Relaxed surfaces of Ni2MgSn (Fm-3m)

Miller indices refer to the conventional cell with roughly a = 6.1 Å. A slab's termination, or an adsorbate's site, needn't be the most stable one. Unless it was free, the lattice is the bulk crystal's, which may come from another functional.

A (110) slab (7 Mg, 14 Ni and 7 Sn atoms), relaxed in r2SCAN:
28
Lattice="4.3203 0 0 0 6.1099 0 0 0 27.281" pbc="T T F"
Sn 0 0 7.017
Mg 0 3.055 6.999
Ni 2.16 1.36 7.367
Ni 2.16 4.75 7.367
Ni 0 1.512 9.256
Sn 2.16 3.055 9.278
Ni 0 4.598 9.256
Mg 2.16 0 9.437
Mg 0 3.055 11.444
Sn 0 0 11.488
Ni 2.16 1.559 11.496
Ni 2.16 4.551 11.496
Mg 2.16 0 13.64
Ni 0 1.535 13.64
Sn 2.16 3.055 13.64
Ni 0 4.574 13.64
Sn 0 0 15.793
Ni 2.16 1.559 15.785
Mg 0 3.055 15.837
Ni 2.16 4.551 15.785
Mg 2.16 0 17.844
Ni 0 1.512 18.025
Sn 2.16 3.055 18.003
Ni 0 4.598 18.025
Ni 2.16 1.36 19.914
Ni 2.16 4.75 19.914
Sn 0 0 20.264
Mg 0 3.055 20.282

A (331) slab (16 Mg, 32 Ni and 16 Sn atoms), relaxed in r2SCAN:
64
Lattice="4.3203 0 0 0 18.8318 0 0 0 25.5336" pbc="T T F"
Mg 0 2.972 7.224
Sn 0 18.817 7.737
Ni 2.16 1.366 7.811
Sn 2.16 9.383 7.794
Ni 0 10.672 7.878
Mg 2.16 6.41 8.318
Ni 0 8.093 8.39
Mg 0 15.868 8.388
Ni 2.16 17.556 8.383
Ni 0 4.973 9.021
Sn 0 12.9 9.099
Ni 2.16 14.34 9.105
Sn 2.16 3.522 9.19
Ni 2.16 11.463 9.447
Ni 0 1.955 9.636
Mg 2.16 0.522 10.109
Mg 0 9.926 10.125
Ni 2.16 8.381 10.299
Ni 0 17.856 10.255
Sn 0 6.945 10.649
Sn 2.16 16.36 10.629
Ni 0 14.828 10.936
Ni 2.16 5.463 10.982
Mg 0 3.951 11.369
Mg 2.16 13.339 11.384
Ni 2.16 2.512 11.718
Ni 0 11.942 11.697
Sn 0 0.977 12.094
Sn 2.16 10.409 12.062
Ni 0 8.892 12.485
Ni 2.16 18.297 12.473
Mg 0 16.835 12.737
Mg 2.16 7.448 12.797
Ni 2.16 15.391 13.049
Ni 0 5.986 13.06
Sn 2.16 4.475 13.44
Sn 0 13.874 13.471
Ni 0 2.939 13.815
Ni 2.16 12.341 13.837
Mg 0 10.944 14.149
Mg 2.16 1.5 14.164
Ni 2.16 9.455 14.598
Ni 0 18.821 14.552
Sn 0 7.923 14.904
Sn 2.16 17.338 14.885
Ni 0 15.902 15.235
Ni 2.16 6.427 15.278
Mg 0 4.929 15.424
Mg 2.16 14.357 15.408
Ni 2.16 3.497 15.897
Ni 0 12.821 16.086
Sn 0 1.929 16.343
Ni 0 9.943 16.429
Sn 2.16 11.383 16.434
Ni 2.16 0.478 16.513
Mg 2.16 8.415 17.146
Ni 2.16 16.191 17.143
Ni 0 6.727 17.151
Mg 0 17.873 17.216
Ni 0 4.085 17.723
Ni 2.16 13.611 17.656
Sn 0 14.901 17.74
Sn 2.16 5.466 17.797
Mg 2.16 2.479 18.309

A (111) slab (4 Mg, 8 Ni and 4 Sn atoms), relaxed in r2SCAN with the first 6 atoms held:
16
Lattice="4.3203 0 0 -2.1602 3.7415 0 0 0 27.5482" pbc="T T F"
Ni 0 0 11.569
Sn 0 2.494 12.451
Ni 2.16 1.247 13.333
Mg 0 0 14.215
Ni 0 2.494 15.097
Sn 2.16 1.247 15.979
Mg 0 2.494 7.149
Ni 2.16 1.247 8.229
Sn 0 0 8.828
Ni 0 2.494 9.818
Mg 2.16 1.247 10.728
Ni 0 0 16.856
Mg 0 2.494 17.66
Ni 2.16 1.247 18.787
Sn 0 0 19.609
Ni 0 2.494 20.023

A (221) slab (11 Mg, 22 Ni and 11 Sn atoms), relaxed in r2SCAN:
44
Lattice="4.3203 0 0 0 12.961 0 0 0 25.5214" pbc="T T F"
Ni 2.16 1.246 7.546
Sn 0 12.915 7.607
Mg 2.16 6.527 7.706
Ni 2.16 11.702 8.34
Ni 0 5.002 8.43
Sn 2.16 3.596 8.509
Mg 0 10.024 8.463
Ni 0 2.194 9.045
Ni 2.16 8.662 9.323
Sn 0 7.243 9.621
Mg 2.16 0.756 9.863
Ni 2.16 5.709 10.21
Ni 0 12.212 10.202
Sn 2.16 10.809 10.707
Mg 0 4.285 10.769
Ni 2.16 2.936 11.213
Ni 0 9.355 11.2
Sn 0 1.455 11.738
Mg 2.16 7.891 11.756
Ni 0 6.486 12.196
Ni 2.16 -0.001 12.319
Sn 2.16 5.04 12.761
Mg 0 11.521 12.761
Ni 2.16 10.082 13.203
Ni 0 3.595 13.326
Mg 2.16 2.189 13.766
Sn 0 8.626 13.783
Ni 0 0.726 14.321
Ni 2.16 7.144 14.309
Mg 0 5.795 14.752
Sn 2.16 12.232 14.814
Ni 2.16 4.372 15.311
Ni 0 10.83 15.319
Mg 2.16 9.325 15.659
Sn 0 2.838 15.9
Ni 2.16 1.419 16.198
Ni 0 7.887 16.476
Sn 2.16 6.484 17.012
Mg 0 0.056 17.059
Ni 0 5.079 17.092
Ni 2.16 11.34 17.182
Mg 2.16 3.554 17.816
Sn 0 10.127 17.914
Ni 2.16 8.834 17.976
